Relaxed crystal structures

Ni2GaO4 (Imma), relaxed in HSE06:
{"group": "Imma", "cell": {"a": 5.911, "b": 5.795, "c": 8.017}, "sites": [["Ni", "4b", 0, 0, 0.5], ["Ni", "4d", 0.25, 0.25, 0.75], ["Ga", "4e", 0, 0.25, 0.1123], ["O", "8h", 0, -0.0142, 0.246], ["O", "8i", 0.2602, 0.25, 0.9798]]}
